Relaxed point defects in Tl3ScIn2Se6 (I4/mcm)

Each is one defect in a periodic cell, named by the atoms that it adds and removes. Nearby atoms may have rearranged, and its site needn't be the most stable one. Unless it was free, the lattice is the bulk crystal's, which may come from another functional.

Se in place of one Sc atom (In8Sc3Se25Tl12, charge -1), loosely relaxed in r2SCAN+rVV10:
48
Lattice="-8.0897 -8.0897 0 8.0897 -8.0897 0 4.0448 -4.0448 10.177" pbc="T T T"
Se -2.616 -9.468 0.024
Se -5.383 -6.667 0.001
Se -1.281 -5.373 0.071
Tl 0.071 -16.145 1.714
In 0.151 -12.187 1.651
Tl -3.921 -12.127 1.716
In -4.037 -8.088 1.715
In 4.013 -8.133 1.679
Tl 0.01 -7.979 1.721
In 0.124 -3.946 1.733
Tl 4.193 -12.181 1.754
Se 1.625 -13.71 3.12
Se 2.548 -9.545 3.325
Se 6.708 -10.7 3.418
Se -5.451 -9.533 3.384
Se 5.365 -6.764 3.413
Se 1.418 -5.465 3.436
Se -1.363 -10.965 3.455
Se -2.618 -6.741 3.454
Se -0.328 -12.751 4.878
Sc 3.915 -8.156 5.043
Sc 3.95 -16.153 5.064
Tl 3.472 -12.095 5.103
Tl 7.952 -8.178 5.1
Sc -0.112 -4.149 5.062
Tl 3.886 -4.104 5.129
Tl -0.035 -8.507 5.158
Se 2.534 -14.763 6.737
Se 9.401 -10.762 6.656
Se -2.735 -9.493 6.705
Se 5.43 -9.474 6.69
Se 2.606 -6.674 6.723
Se 6.625 -13.611 6.765
Se -1.494 -13.388 6.942
Se 1.614 -10.477 7.005
In 4.046 -16.092 8.407
In 8.043 -12.169 8.404
Tl 4.072 -12.056 8.442
In 0.133 -11.984 8.414
In 4.047 -8.067 8.417
Tl 0.03 -16.13 8.518
Tl -4.079 -12.018 8.537
Tl 0.07 -8.048 8.541
Se 2.681 -17.538 10.125
Se 5.44 -14.738 10.129
Se 9.503 -13.489 10.126
Se 6.708 -10.737 10.135
Se 5.485 -6.644 10.094

Se in place of one Sc atom (In8Sc3Se25Tl12, charge -3), relaxed in r2SCAN+rVV10:
48
Lattice="-8.0897 -8.0897 0 8.0897 -8.0897 0 4.0448 -4.0448 10.177" pbc="T T T"
Se -1.393 -13.438 0.042
Se -5.415 -6.593 0.039
Se -1.384 -5.385 0.016
Se 1.353 -2.679 0.04
Tl 0.076 -16.021 1.578
Tl -0.103 -8.057 1.641
Tl 4.067 -12.096 1.732
Tl -4.045 -11.907 1.742
In 3.955 -8.098 1.665
In -4.012 -8.019 1.717
In -0.046 -11.934 1.772
In 0.025 -4.081 1.775
Se 1.449 -13.576 3.045
Se -1.498 -10.391 3.177
Se 5.458 -6.848 3.341
Se -5.433 -9.474 3.39
Se 2.555 -9.514 3.366
Se 1.491 -5.511 3.403
Se 6.683 -10.833 3.491
Se -2.683 -6.617 3.474
Tl -3.054 -12.265 5.002
Sc 3.966 -8.111 5.037
Tl 3.246 -12.204 5.123
Tl -0.001 -8.425 5.071
Tl 8.112 -8.262 5.084
Sc -3.986 -8.165 5.092
Sc 0.009 -4.219 5.066
Se -0.125 -13.348 5.159
Se 2.634 -14.921 6.745
Se 6.614 -13.597 6.737
Se 9.463 -10.834 6.704
Se 5.404 -9.464 6.71
Se 2.635 -6.635 6.71
Se -2.604 -9.543 6.809
Se 1.491 -10.431 6.958
Se -1.575 -13.623 7.301
Tl 3.858 -4.024 8.341
In 8.01 -12.176 8.4
Tl 4.016 -12.036 8.408
In 0.002 -11.924 8.376
In 4.015 -8.056 8.429
Tl -0.014 -16.155 8.496
In 4.1 -16.185 8.49
Tl 0.053 -8.043 8.48
Se 5.42 -14.686 10.14
Se 9.439 -13.512 10.144
Se 1.376 -13.391 10.093
Se 6.676 -10.724 10.103

Se in place of one Sc atom (In8Sc3Se25Tl12, charge -2, atomic moments summing to 0.6 μB), loosely relaxed in r2SCAN+rVV10:
48
Lattice="-8.0897 -8.0897 0 8.0897 -8.0897 0 4.0448 -4.0448 10.177" pbc="T T T"
Se -5.4 -6.64 0.015
Se -1.304 -5.393 0.047
Tl 0.104 -16.163 1.691
Tl 4.177 -12.156 1.739
In 0.092 -12.122 1.75
Tl -3.83 -12.008 1.674
Tl -0.106 -8.187 1.713
In -4.024 -8.055 1.721
In 3.98 -8.092 1.669
In 0.133 -4.049 1.747
Se 1.63 -13.699 3.074
Se -1.429 -10.743 3.298
Se 2.568 -9.542 3.329
Se 6.739 -10.765 3.43
Se -5.425 -9.519 3.395
Se 5.389 -6.761 3.387
Se 1.493 -5.496 3.435
Se -2.634 -6.695 3.467
Sc 3.91 -8.11 5.029
Sc 3.991 -16.165 5.086
Se -0.174 -13.117 5.07
Tl -3.889 -12.179 5.074
Tl 3.391 -12.134 5.116
Tl -0.054 -8.533 5.105
Tl 8.013 -8.158 5.078
Sc -0.016 -4.169 5.058
Se 6.633 -13.582 6.738
Se 9.452 -10.772 6.681
Se -2.706 -9.494 6.749
Se 5.404 -9.438 6.683
Se 2.604 -6.627 6.714
Se 2.552 -14.802 6.754
Se 1.565 -10.445 6.985
Se -1.537 -13.472 7.082
In 8.033 -12.15 8.394
Tl 4.063 -12.011 8.439
In 0.072 -11.938 8.393
In 4.001 -8.043 8.414
In 4.037 -16.112 8.453
Tl 0.031 -8.027 8.5
Tl 8.012 -8.028 8.497
Tl 3.899 -3.929 8.499
Se 5.431 -14.733 10.145
Se 1.398 -13.453 10.142
Se 9.473 -13.484 10.133
Se 6.684 -10.725 10.108
Se 5.439 -6.67 10.133
Se 2.683 -17.533 10.175

Se in place of one Tl atom (In8Sc4Se25Tl11, charge +1), loosely relaxed in r2SCAN+rVV10:
48
Lattice="-8.0897 -8.0897 0 8.0897 -8.0897 0 4.0448 -4.0448 10.177" pbc="T T T"
Se -5.612 -6.799 0.029
Se -1.225 -13.739 0.124
Se 1.39 -10.803 0.075
Se -2.678 -9.455 0.081
Se 2.64 -6.729 0.056
Se -1.422 -5.451 0.085
Se 1.112 -2.455 0.13
Se 5.654 -9.25 0.196
Se 7.865 -8.022 0.446
Tl 3.725 -3.847 1.356
In 0.107 -12.215 1.844
Tl 3.945 -12.152 1.809
In -4.128 -8.081 1.777
Tl -0.115 -8.105 1.754
In -0.183 -4.006 1.846
In 3.985 -7.983 1.88
Se -1.343 -10.757 3.423
Se -5.504 -9.548 3.408
Se 1.382 -5.43 3.392
Se 2.658 -9.541 3.489
Se -2.708 -6.718 3.494
Se 1.554 -13.512 3.561
Se 6.571 -10.792 3.636
Se 5.424 -6.681 3.556
Tl -3.965 -12.125 4.572
Tl 8.078 -8.101 4.577
Sc 3.988 -16.264 5.131
Tl 0.049 -8.049 5.071
Sc 0.107 -12.063 5.154
Sc 4.056 -8.157 5.196
Sc 0.088 -4.051 5.17
Tl 4.17 -12.225 5.286
Se -1.236 -13.631 6.721
Se -2.47 -9.458 6.702
Se 9.529 -10.587 6.764
Se 2.546 -6.751 6.773
Se 2.702 -14.873 6.896
Se 6.84 -13.514 6.912
Se 1.423 -10.681 6.903
Se 5.48 -9.45 6.934
Tl -3.943 -12.182 7.646
Tl 0.053 -16.146 8.184
In 4.203 -16.3 8.491
In -0.024 -12.172 8.498
In 8.211 -11.978 8.515
Tl 0.05 -8.177 8.542
In 3.957 -8.073 8.533
Tl 4.103 -12.181 8.589

Se in place of one In atom (In7Sc4Se25Tl12, charge +1), relaxed in r2SCAN+rVV10:
48
Lattice="-8.0897 -8.0897 0 8.0897 -8.0897 0 4.0448 -4.0448 10.177" pbc="T T T"
Se -2.638 -9.501 0.008
Se 5.433 -9.471 0.007
Se 2.652 -6.691 0.028
Se -1.378 -5.435 0.024
Se 1.388 -2.661 0.002
Se 0.009 -12.119 1.678
Tl 4.119 -12.132 1.68
Tl 8.07 -8.16 1.696
In -4.051 -8.112 1.707
In 4.043 -8.101 1.746
Tl 0.004 -8.046 1.69
In 0.024 -4.052 1.745
Tl 4.014 -4.073 1.712
Se 1.37 -13.523 3.331
Se -1.336 -10.813 3.443
Se 6.704 -10.728 3.444
Se -5.455 -9.514 3.411
Se 2.628 -9.504 3.435
Se -2.643 -6.694 3.394
Se 5.447 -6.684 3.433
Se 1.425 -5.454 3.458
Sc 4.018 -16.161 5.049
Sc 0.05 -12.204 5.149
Tl 4.103 -12.076 5.065
Sc 8.102 -12.134 5.126
Tl 8.043 -8.159 5.09
Tl 0.03 -8.056 5.093
Sc 4.021 -8.078 5.087
Tl 3.998 -4.059 5.12
Se 2.603 -14.731 6.695
Se -2.647 -9.486 6.687
Se 5.432 -9.498 6.75
Se -1.405 -13.55 6.793
Se 6.661 -13.525 6.78
Se 1.417 -10.724 6.759
Se 9.491 -10.699 6.783
Se 2.613 -6.675 6.761
In 4.046 -16.154 8.366
Tl -3.966 -12.167 8.486
In 0.022 -12.131 8.473
Tl 4.022 -12.094 8.477
In 8.078 -12.118 8.47
Tl 0.033 -8.148 8.476
In 4.029 -8.086 8.456
Tl 8.037 -8.046 8.488
Se 5.456 -14.819 10.137
Se 2.719 -17.559 10.165
Se -1.39 -10.743 10.171

Sc in place of one Se atom (In8Sc5Se23Tl12, charge +1), loosely relaxed in r2SCAN+rVV10:
48
Lattice="-8.0897 -8.0897 0 8.0897 -8.0897 0 4.0448 -4.0448 10.177" pbc="T T T"
Se 5.094 -9.639 0.014
Se 2.502 -7.025 0.005
Se -5.421 -6.721 0.002
Se -1.323 -5.377 0.041
Se 1.458 -2.607 0.021
In 0.588 -11.676 1.534
Tl -0.011 -15.811 1.675
Tl -3.586 -12.183 1.71
In -4.139 -8.226 1.728
Tl 4.207 -12.38 1.809
Tl -0.251 -7.965 1.781
In 0.148 -3.953 1.776
In 4.025 -8.118 1.899
Se -1.33 -10.754 3.348
Se -5.572 -9.651 3.328
Se 1.386 -13.563 3.382
Se 6.637 -10.828 3.457
Se 2.569 -9.567 3.471
Se -2.748 -6.822 3.479
Se 1.348 -5.564 3.46
Se 5.392 -6.76 3.551
Sc -0.122 -12.286 5.009
Sc 3.835 -16.364 5.087
Tl 3.813 -12.349 5.103
Tl -0.25 -8.317 5.103
Tl 7.921 -8.244 5.065
Sc -0.153 -4.247 5.085
Tl 3.93 -4.187 5.071
Sc 3.892 -8.175 5.202
Se 9.493 -10.727 6.484
Se 2.53 -14.817 6.662
Se 1.288 -10.819 6.708
Se -2.686 -9.494 6.71
Se -1.501 -13.654 6.766
Se 5.364 -9.562 6.807
Se 2.516 -6.719 6.836
Se 6.699 -13.525 7.101
In -0.118 -12.249 8.426
Tl 3.723 -11.909 8.415
In 8.379 -11.855 8.43
Tl 0.297 -16.105 8.496
In 4.359 -15.726 8.47
Tl -3.979 -11.749 8.461
Tl 0.17 -8.424 8.454
In 4.13 -7.964 8.483
Sc 6.344 -13.84 9.722
Se 2.884 -17.358 10.153
Se 1.396 -13.523 10.151

Sc in place of one Se atom (In8Sc5Se23Tl12, charge +3), loosely relaxed in r2SCAN+rVV10:
48
Lattice="-8.0897 -8.0897 0 8.0897 -8.0897 0 4.0448 -4.0448 10.177" pbc="T T T"
Se 5.329 -9.601 0.02
Se 2.537 -6.797 0.016
Se 1.529 -2.497 0.263
In -4.165 -8.204 1.634
In -0.085 -12.26 1.693
Tl 3.916 -12.314 1.721
Tl -0.185 -8.259 1.713
In 3.849 -8.274 1.724
Tl 7.841 -8.153 1.665
Tl 4.008 -4.237 1.667
In 0.033 -4.004 1.808
Se 5.387 -6.732 3.218
Se 1.366 -13.588 3.425
Se -1.448 -10.803 3.402
Se -5.532 -9.601 3.384
Se -2.721 -6.767 3.376
Se 1.364 -5.528 3.43
Se 6.615 -10.774 3.466
Se 2.56 -9.615 3.723
Sc 0.131 -12.008 5.034
Sc -4.141 -8.188 5.019
Sc 4.151 -8.052 4.974
Tl -0.241 -7.955 5.049
Tl 0.043 -16.128 5.059
Tl 4.193 -12.385 5.082
Tl -4.008 -12.141 5.093
Sc 0.043 -4.034 5.113
Se 2.605 -14.802 6.689
Se -1.253 -13.399 6.674
Se -2.645 -9.52 6.686
Se 6.706 -13.522 6.789
Se 9.523 -10.706 6.756
Se 2.581 -6.914 6.785
Se 5.142 -9.614 6.866
Sc 2.495 -9.558 7.469
In 0.337 -11.772 8.235
In 3.997 -16.23 8.387
Tl 0.163 -15.936 8.481
In 8.164 -12.057 8.498
Tl -3.776 -11.936 8.497
Tl -0.305 -7.922 8.524
In 4.476 -7.62 8.5
Tl 4.193 -12.421 8.581
Se 2.736 -9.313 9.99
Se 2.609 -17.619 10.086
Se 1.373 -13.486 10.073
Se -1.341 -10.715 10.09
Se 5.391 -14.86 10.156

Sc in place of one Se atom (In8Sc5Se23Tl12, charge +2, atomic moments summing to 0.6 μB), loosely relaxed in r2SCAN+rVV10:
48
Lattice="-8.0897 -8.0897 0 8.0897 -8.0897 0 4.0448 -4.0448 10.177" pbc="T T T"
Se 5.133 -9.614 0.019
Se -5.418 -6.716 0.009
Se -1.306 -5.366 0.036
Se 1.458 -2.593 0.005
In 0.415 -11.781 1.499
Tl 0.026 -15.918 1.691
Tl -3.695 -12.124 1.73
In -4.119 -8.208 1.737
Tl 4.246 -12.395 1.805
Tl -0.256 -7.926 1.758
In 0.152 -3.938 1.773
In 4.062 -8.057 1.881
Se 1.352 -13.543 3.339
Se -1.34 -10.71 3.308
Se 2.539 -9.586 3.321
Se -5.542 -9.619 3.363
Se 6.651 -10.809 3.457
Se -2.726 -6.805 3.499
Se 1.349 -5.54 3.464
Se 5.382 -6.757 3.597
Sc -0.132 -12.248 4.99
Sc 3.893 -16.356 5.127
Tl 3.805 -12.338 5.089
Tl -0.181 -8.267 5.098
Sc 3.848 -8.248 5.149
Tl 7.929 -8.229 5.072
Sc -0.189 -4.263 5.093
Tl 3.889 -4.236 5.094
Se 9.479 -10.734 6.459
Se 2.58 -14.833 6.74
Se 1.305 -10.803 6.68
Se -1.477 -13.625 6.762
Se 5.367 -9.566 6.777
Se -2.619 -9.46 6.794
Se 2.527 -6.74 6.798
Se 6.686 -13.547 7.161
In -0.09 -12.219 8.425
Tl 3.737 -11.884 8.415
In 8.423 -11.823 8.441
Tl 0.163 -16.069 8.493
In 4.263 -15.881 8.54
Tl -3.917 -11.87 8.456
Tl 0.215 -8.415 8.474
In 4.14 -7.97 8.459
Sc 6.421 -13.781 9.767
Se 2.783 -17.451 10.15
Se 1.396 -13.522 10.151
Se 6.567 -11.036 10.167

Sc in place of one Tl atom (In8Sc5Se24Tl11, charge +2), relaxed in r2SCAN+rVV10:
48
Lattice="-8.0897 -8.0897 0 8.0897 -8.0897 0 4.0448 -4.0448 10.177" pbc="T T T"
Se 1.39 -10.701 -0.001
Se 1.491 -2.564 0.003
Se -2.647 -9.451 0.067
Se 2.746 -6.639 0.147
Tl 0.132 -16.081 1.594
Tl 3.982 -12.247 1.655
Tl -3.881 -12.14 1.698
In 0.061 -12.118 1.728
In 4.171 -8.205 1.72
In -4.119 -8.09 1.743
Tl 0.109 -8.057 1.75
In 0.225 -4.065 1.691
Se 2.611 -9.571 3.304
Se 1.448 -13.642 3.377
Se 6.718 -10.751 3.426
Se -5.659 -9.457 3.417
Se -1.379 -10.819 3.49
Se -2.722 -6.716 3.482
Se 1.455 -5.52 3.454
Se 5.696 -7.061 3.673
Sc 7.404 -8.811 5.022
Sc 3.805 -16.128 5.088
Sc 0.029 -12.311 5.088
Tl 3.938 -12.261 5.107
Tl -4.074 -12.077 5.068
Tl -0.232 -8.301 5.123
Sc 3.826 -8.203 5.097
Sc -0.102 -4.267 5.074
Se 9.143 -10.484 6.482
Se 1.387 -10.768 6.687
Se 5.478 -9.45 6.714
Se -2.794 -9.446 6.682
Se 2.581 -6.64 6.713
Se 2.497 -14.692 6.793
Se -1.391 -13.658 6.776
Se 6.64 -13.567 6.877
In 4.027 -16.07 8.443
In 0.027 -12.172 8.434
Tl -3.962 -11.959 8.434
In 8.009 -11.991 8.447
Tl 0.092 -16.02 8.533
Tl 0.094 -7.96 8.483
In 4.064 -7.858 8.461
Tl 3.974 -12.084 8.553
Se 9.556 -13.43 10.021
Se -1.381 -10.734 10.112
Se 2.68 -17.534 10.175
Se 2.765 -9.361 10.154

Sc in place of one Tl atom (In8Sc5Se24Tl11, charge +1, atomic moments summing to 0.7 μB), loosely relaxed in r2SCAN+rVV10:
48
Lattice="-8.0897 -8.0897 0 8.0897 -8.0897 0 4.0448 -4.0448 10.177" pbc="T T T"
Se -1.373 -13.5 0.01
Se -2.654 -9.465 0.058
Se 2.735 -6.645 0.118
Tl 0.078 -16.104 1.624
Tl -3.903 -12.157 1.675
Tl 4.027 -12.222 1.665
In 0.074 -12.136 1.728
In 4.182 -8.166 1.728
In -4.122 -8.105 1.735
In 0.172 -4.072 1.699
Tl 0.101 -8.06 1.755
Se 2.629 -9.547 3.319
Se 1.451 -13.641 3.387
Se 6.688 -10.768 3.358
Se -5.646 -9.481 3.41
Se 1.452 -5.498 3.448
Se -1.356 -10.812 3.479
Se -2.726 -6.742 3.477
Se 5.689 -6.996 3.639
Tl -4.087 -12.09 5.045
Sc 3.796 -16.144 5.09
Sc 0.028 -12.311 5.09
Tl 3.981 -12.229 5.099
Sc 7.44 -8.858 5.064
Tl -0.215 -8.26 5.125
Sc 3.866 -8.153 5.085
Sc -0.054 -4.131 5.076
Se 9.293 -10.489 6.585
Se 1.373 -10.763 6.701
Se 5.408 -9.478 6.738
Se -2.779 -9.439 6.685
Se 2.578 -6.628 6.725
Se 2.52 -14.694 6.8
Se -1.397 -13.647 6.778
Se 6.654 -13.507 6.835
In 4.019 -16.087 8.449
In 0.008 -12.168 8.441
Tl -3.995 -11.992 8.427
In 8.057 -11.994 8.441
Tl 0.072 -16.067 8.48
Tl 0.047 -7.96 8.474
In 4.03 -7.906 8.461
Tl 3.994 -12.078 8.557
Se 9.542 -13.468 10.047
Se -1.39 -10.731 10.122
Se 5.445 -14.758 10.172
Se 2.714 -9.398 10.16
Se 5.504 -6.633 10.171

Tl in place of one Se atom (In8Sc4Se23Tl13, charge +1), relaxed in r2SCAN+rVV10:
48
Lattice="-8.0897 -8.0897 0 8.0897 -8.0897 0 4.0448 -4.0448 10.177" pbc="T T T"
Se -5.405 -6.682 0.025
Se 2.623 -6.543 0.002
Se -1.337 -5.371 0.002
Tl 0.088 -16.169 1.713
Tl -3.645 -12.189 1.721
In -4.048 -8.215 1.689
Tl -0.023 -7.984 1.735
In 0.191 -4.016 1.707
Tl 4.376 -12.395 1.843
In 3.885 -8 1.78
In 0.405 -12.166 1.921
Se -5.539 -9.622 3.29
Se 6.763 -10.785 3.395
Se -2.653 -6.827 3.41
Se 5.43 -6.767 3.444
Se 1.435 -5.583 3.372
Se -1.263 -10.881 3.526
Se 2.498 -9.445 3.463
Se 1.5 -13.815 3.629
Sc 3.739 -16.149 4.965
Sc 0.085 -4.124 5.044
Tl 4.058 -12.082 5.059
Tl -0.278 -8.216 5.108
Sc 3.862 -8.027 5.112
Tl 4.052 -4.096 5.067
Sc 0.049 -12.341 5.195
Tl 7.855 -8.276 5.174
Se -2.859 -9.488 6.533
Se 6.582 -13.442 6.639
Se 2.509 -14.639 6.68
Se 9.482 -10.729 6.741
Se 5.298 -9.466 6.732
Se -1.501 -13.571 6.844
Se 1.399 -10.779 6.786
Se 2.492 -6.612 6.811
In 4.182 -15.859 8.253
Tl 0.224 -8.348 8.342
In 7.895 -11.989 8.36
In 4.053 -7.919 8.438
Tl 0.112 -16.074 8.507
In -0.044 -12.175 8.483
Tl 3.931 -11.945 8.479
Tl -4.093 -11.792 8.486
Se 8.892 -13.688 10.144
Se 1.445 -13.544 10.147
Se 5.481 -6.626 10.141
Se 2.979 -17.272 10.172
Tl 6.057 -14.748 10.176

Tl in place of one Se atom (In8Sc4Se23Tl13, charge +3), relaxed in r2SCAN+rVV10:
48
Lattice="-8.0897 -8.0897 0 8.0897 -8.0897 0 4.0448 -4.0448 10.177" pbc="T T T"
Se 5.299 -9.529 0.004
Se -1.474 -5.498 0.007
Se 1.293 -2.741 0.002
Tl 8.143 -8.361 1.724
In -4.073 -8.09 1.689
Tl -0.218 -8.104 1.712
Tl 3.76 -3.923 1.704
Tl 4.027 -12.311 1.751
In 4.09 -8.003 1.753
In -0.101 -4.145 1.755
In -0.74 -12.824 2.184
Se -2.562 -6.598 3.264
Se 1.399 -13.515 3.429
Se 6.708 -10.714 3.45
Se 5.535 -6.577 3.375
Se 1.436 -5.443 3.423
Se -1.41 -10.695 3.452
Se -5.377 -9.411 3.518
Se 2.727 -9.404 3.488
Sc -3.878 -7.926 5.037
Tl 0.187 -15.971 5.097
Tl -3.855 -11.964 5.102
Tl 4.275 -11.959 5.089
Sc 0.19 -11.934 5.113
Sc 4.155 -7.978 5.122
Tl 0.2 -7.87 5.073
Sc 0.157 -3.922 5.083
Se -1.311 -13.43 6.637
Se 2.672 -14.749 6.732
Se -2.598 -9.481 6.72
Se 6.818 -13.419 6.751
Se 9.641 -10.573 6.779
Se 5.444 -9.513 6.764
Se 2.634 -6.668 6.762
Se 1.492 -10.608 6.906
In 3.413 -16.843 8.017
Tl 3.787 -12.064 8.426
In 8.233 -11.959 8.44
Tl 0.064 -8.296 8.446
In 3.949 -8.182 8.44
In -0.028 -12.107 8.471
Tl 7.836 -7.971 8.453
Tl 4.147 -4.299 8.487
Tl 6.069 -14.127 9.938
Se 2.46 -17.744 10.159
Se 1.34 -13.572 10.162
Se 6.615 -10.852 10.171
Se -1.474 -10.757 10.176

Tl in place of one Se atom (In8Sc4Se23Tl13, charge -1, atomic moments summing to 1 μB), relaxed in r2SCAN+rVV10:
48
Lattice="-8.0897 -8.0897 0 8.0897 -8.0897 0 4.0448 -4.0448 10.177" pbc="T T T"
Se -1.371 -13.509 0.034
Se -2.651 -9.541 0.045
Se -5.419 -6.729 0.033
Se 1.415 -2.661 0.029
Tl 4.013 -12.17 1.68
In -4.09 -8.187 1.716
Tl -0.057 -8.177 1.695
In 4.027 -8.116 1.675
In 0.005 -4.079 1.717
Tl -0.004 -16.158 1.759
Tl -3.996 -12.158 1.773
In 0.014 -12.118 1.763
Se 2.578 -9.53 3.28
Se 6.689 -10.729 3.397
Se -5.518 -9.568 3.412
Se 1.401 -5.479 3.436
Se 1.392 -13.569 3.453
Se -1.386 -10.738 3.483
Se -2.702 -6.775 3.456
Se 5.361 -6.771 3.475
Tl 3.97 -12.176 4.952
Sc 3.925 -16.24 5.094
Sc 3.873 -8.186 5.118
Tl 7.937 -8.067 5.143
Tl -0.21 -7.988 5.146
Sc 0.039 -3.997 5.06
Sc -0.012 -12.185 5.159
Tl 4.078 -4.132 5.164
Tl 1.84 -10.23 6.548
Se 6.706 -13.475 6.74
Se 9.54 -10.673 6.709
Se -2.675 -9.484 6.747
Se 5.518 -9.44 6.712
Se 2.622 -14.738 6.76
Se -1.407 -13.54 6.831
Se 2.672 -6.57 6.774
Tl 4.165 -12.142 8.438
In 8.165 -12.068 8.42
In 0.247 -11.952 8.382
In 4.113 -8.024 8.422
In 4.021 -16.162 8.459
Tl 0.023 -16.063 8.525
Tl -3.892 -12.108 8.564
Tl 0.071 -8.108 8.589
Se 9.516 -13.5 10.132
Se 6.717 -10.723 10.127
Se 2.702 -9.477 10.106
Se 5.425 -14.787 10.174

Tl in place of one Se atom (In8Sc4Se23Tl13, charge -3), loosely relaxed in r2SCAN+rVV10:
48
Lattice="-8.0897 -8.0897 0 8.0897 -8.0897 0 4.0448 -4.0448 10.177" pbc="T T T"
Se 2.794 -6.537 0.027
Tl 1.832 -10.098 0.063
In 0.498 -12.27 1.576
Tl 4.144 -12.301 1.568
In -4.084 -8.156 1.689
In 4.088 -8.166 1.671
Tl 8.105 -8.171 1.7
In 0.199 -4.173 1.697
Tl -3.586 -12.339 1.803
Tl -0.012 -8.506 2.171
Se -5.496 -9.638 3.288
Se 1.554 -5.639 3.35
Se 1.675 -13.981 3.399
Se 2.726 -9.599 3.408
Se 5.461 -6.799 3.443
Se -2.738 -6.689 3.376
Se 6.835 -10.927 3.456
Se -1.024 -11.253 3.68
Sc 3.484 -15.855 4.858
Tl 4.129 -12.141 5.132
Tl -3.743 -11.875 5.059
Sc 3.81 -7.958 5.058
Sc 0.208 -4.256 5.066
Tl 7.817 -8.341 5.153
Sc 0.433 -12.692 5.28
Tl -0.277 -8.459 5.255
Se -3.146 -9.199 6.48
Se 2.272 -14.524 6.728
Se 6.654 -13.394 6.743
Se 9.479 -10.675 6.656
Se 5.229 -9.352 6.709
Se 2.464 -6.504 6.714
Se -1.465 -13.567 6.83
Se 1.484 -10.806 6.772
Tl -0.56 -7.953 8.266
In -0.025 -12.117 8.438
In 8.113 -11.999 8.436
Tl -4.191 -11.704 8.407
In 3.863 -7.864 8.423
In 3.985 -15.7 8.55
Tl 0.002 -16.06 8.551
Tl 3.918 -11.931 8.708
Se 2.645 -17.561 10.14
Se 9.616 -13.424 10.077
Se -1.384 -10.728 10.136
Se 5.408 -6.669 10.137
Se 1.388 -13.53 10.172
Se 2.68 -9.431 10.163

Tl in place of one Se atom (In8Sc4Se23Tl13, charge +2, atomic moments summing to 0.6 μB), relaxed in r2SCAN+rVV10:
48
Lattice="-8.0897 -8.0897 0 8.0897 -8.0897 0 4.0448 -4.0448 10.177" pbc="T T T"
Tl 2.149 -10.636 0.049
Se -5.415 -6.678 0.021
Tl -3.8 -12.133 1.726
In -4.047 -8.195 1.684
Tl 8.167 -8.173 1.74
Tl -0.034 -7.939 1.705
In 0.196 -4.02 1.727
Tl 4.419 -12.41 1.825
In 3.938 -7.95 1.767
In 0.21 -12.282 1.931
Se -5.519 -9.592 3.315
Se 2.486 -9.495 3.321
Se 6.762 -10.813 3.427
Se -2.637 -6.787 3.4
Se 1.451 -5.569 3.398
Se -1.281 -10.839 3.497
Se 5.41 -6.745 3.498
Se 1.489 -13.78 3.591
Sc 3.791 -16.126 4.971
Tl 4.065 -12.091 5.067
Tl -0.23 -8.195 5.094
Sc 3.811 -8.093 5.061
Sc 0.043 -4.185 5.097
Tl 4.031 -4.112 5.089
Sc 0.052 -12.298 5.189
Tl 7.851 -8.277 5.16
Se -2.797 -9.45 6.578
Se 2.509 -14.64 6.682
Se 9.487 -10.728 6.696
Se 5.295 -9.465 6.705
Se -1.482 -13.547 6.835
Se 6.58 -13.501 6.772
Se 1.41 -10.752 6.777
Se 2.497 -6.63 6.776
In 4.057 -15.975 8.253
In 7.958 -11.956 8.374
Tl 0.266 -8.333 8.361
In 4.065 -7.914 8.418
Tl 0.022 -16.047 8.481
In -0.03 -12.155 8.485
Tl -4.053 -11.914 8.493
Tl 3.938 -11.917 8.476
Se 1.441 -13.545 10.148
Se 5.482 -6.624 10.148
Se 2.912 -17.332 10.157
Se 9.035 -13.599 10.153
Se 6.679 -10.584 10.17
Se 2.727 -9.403 10.175

Tl in place of one Se atom (In8Sc4Se23Tl13, charge -2, atomic moments summing to 0.4 μB), relaxed in r2SCAN+rVV10:
48
Lattice="-8.0897 -8.0897 0 8.0897 -8.0897 0 4.0448 -4.0448 10.177" pbc="T T T"
Tl 1.85 -10.076 0.029
Se 2.772 -6.534 0.038
Se -1.383 -5.395 0.005
In 0.561 -12.325 1.552
Tl 4.172 -12.311 1.644
In -4.088 -8.177 1.688
Tl 8.107 -8.176 1.689
In 4.095 -8.11 1.711
In 0.204 -4.177 1.712
Tl -3.571 -12.336 1.788
Tl -0.037 -8.333 2.026
Se -5.492 -9.635 3.309
Se 1.684 -13.995 3.421
Se 2.688 -9.555 3.409
Se -2.704 -6.722 3.361
Se 1.538 -5.679 3.352
Se 6.85 -10.952 3.492
Se 5.476 -6.775 3.476
Se -0.982 -11.218 3.637
Sc 3.507 -15.854 4.872
Tl -3.709 -11.848 5.04
Tl 4.17 -12.07 5.111
Tl 7.839 -8.349 5.141
Sc 3.791 -7.927 5.064
Sc 0.218 -4.298 5.102
Tl -0.323 -8.561 5.173
Sc 0.426 -12.686 5.276
Se -3.099 -9.19 6.503
Se 2.263 -14.534 6.726
Se 9.482 -10.686 6.661
Se 5.206 -9.344 6.711
Se -1.476 -13.574 6.821
Se 6.647 -13.425 6.778
Se 1.43 -10.782 6.787
Se 2.403 -6.536 6.752
Tl -0.431 -7.983 8.281
In -0.051 -12.142 8.448
In 8.109 -11.983 8.447
Tl -4.191 -11.71 8.394
In 3.853 -7.866 8.443
Tl -0.03 -16.07 8.532
In 3.954 -15.706 8.551
Tl 3.888 -11.878 8.595
Se 9.541 -13.453 10.116
Se -1.389 -10.732 10.147
Se 5.399 -6.671 10.15
Se 2.654 -17.588 10.159
Se 1.395 -13.54 10.169
